Relaxed surfaces of Sr5Y2O8 (Cmcm)

Miller indices refer to the conventional cell with roughly a = 3.5 Å, b = 11.4 Å, c = 23.7 Å. A slab's termination, or an adsorbate's site, needn't be the most stable one. Unless it was free, the lattice is the bulk crystal's, which may come from another functional.

A (130) slab (64 O, 40 Sr and 16 Y atoms), relaxed in r2SCAN+rVV10:
120
Lattice="7.8489 0 0 0 23.4279 0 0 0 27.0991" pbc="T T F"
O 5.124 5.857 7.902
Sr 2.664 5.857 8.136
O 0.298 4.369 8.557
O 0.298 7.344 8.557
Y 5.995 4.015 8.669
Y 5.995 7.699 8.669
Sr 1.344 2.359 8.898
Sr 1.344 9.354 8.898
O 3.769 3.15 8.952
O 3.769 8.564 8.952
O 6.771 1.654 9.153
O 6.771 10.06 9.153
Sr 4.49 0.812 9.324
Sr 4.49 10.902 9.324
O 2.144 11.722 9.63
O 2.144 23.42 9.63
Sr 7.617 12.494 9.759
Sr 7.617 22.648 9.759
O 5.334 13.417 10.149
O 5.334 21.725 10.149
Sr 2.902 14.072 10.278
Sr 2.902 21.069 10.278
Sr 0.372 5.857 10.542
O 2.852 5.857 10.453
O 0.367 14.733 10.606
O 0.367 20.409 10.606
O 5.861 4.38 10.829
O 5.861 7.334 10.829
Y 6.111 15.564 10.998
Y 6.111 19.577 10.998
Y 3.649 3.921 11.1
Y 3.649 7.793 11.1
O 3.871 15.993 11.28
O 3.871 19.149 11.28
O 1.508 3.065 11.446
O 1.508 8.649 11.446
O 6.987 17.571 11.423
Sr 6.912 2.356 11.543
Sr 6.912 9.358 11.543
Sr 1.697 17.571 11.534
O 4.506 1.585 11.693
O 4.506 10.129 11.693
Sr 2.183 0.743 11.994
Sr 2.183 10.971 11.994
O 7.659 0.001 12.185
O 7.659 11.713 12.185
Sr 5.309 12.461 12.442
Sr 5.309 22.681 12.442
O 3.006 13.334 12.704
O 3.006 21.808 12.704
Sr 0.631 14.048 12.941
Sr 0.631 21.094 12.941
O 0.525 5.857 13.007
Sr 5.896 5.857 13.075
O 6.025 14.844 13.067
O 6.025 20.298 13.067
O 3.597 4.373 13.367
O 3.597 7.341 13.367
Y 3.806 15.646 13.461
Y 3.806 19.496 13.461
Y 1.39 3.932 13.638
Y 1.39 7.782 13.638
O 1.6 16.087 13.732
O 1.6 19.055 13.732
O 7.021 3.13 14.032
O 7.021 8.584 14.032
Sr 7.149 17.571 14.024
O 4.672 17.571 14.092
Sr 4.566 2.334 14.158
Sr 4.566 9.38 14.158
O 2.191 1.62 14.395
O 2.191 10.094 14.395
Sr 7.736 0.747 14.657
Sr 7.736 10.967 14.657
O 5.387 -0.001 14.914
O 5.387 11.715 14.914
Sr 3.014 12.457 15.105
Sr 3.014 22.685 15.105
O 0.691 13.299 15.406
O 0.691 21.843 15.406
Sr 3.499 5.857 15.565
Sr 6.134 14.07 15.556
Sr 6.134 21.072 15.556
O 6.058 5.857 15.676
O 3.688 14.779 15.653
O 3.688 20.363 15.653
O 1.326 4.279 15.819
O 1.326 7.435 15.819
Y 1.547 15.635 15.999
Y 1.547 19.507 15.999
Y 6.934 3.851 16.101
Y 6.934 7.863 16.101
O 7.184 16.094 16.27
O 7.184 19.048 16.27
O 4.83 3.019 16.493
O 4.83 8.695 16.493
O 2.344 17.571 16.646
Sr 4.825 17.571 16.557
Sr 2.294 2.359 16.821
Sr 2.294 9.355 16.821
O 7.711 1.703 16.95
O 7.711 10.011 16.95
Sr 5.428 0.78 17.34
Sr 5.428 10.934 17.34
O 3.052 0.008 17.469
O 3.052 11.706 17.469
Sr 0.706 12.526 17.775
Sr 0.706 22.616 17.775
O 6.274 13.368 17.946
O 6.274 21.774 17.946
O 1.427 14.864 18.147
O 1.427 20.278 18.147
Sr 3.853 14.073 18.201
Sr 3.853 21.068 18.201
Y 7.051 15.729 18.43
Y 7.051 19.413 18.43
O 4.898 16.083 18.542
O 4.898 19.058 18.542
Sr 2.532 17.571 18.963
O 0.073 17.571 19.197
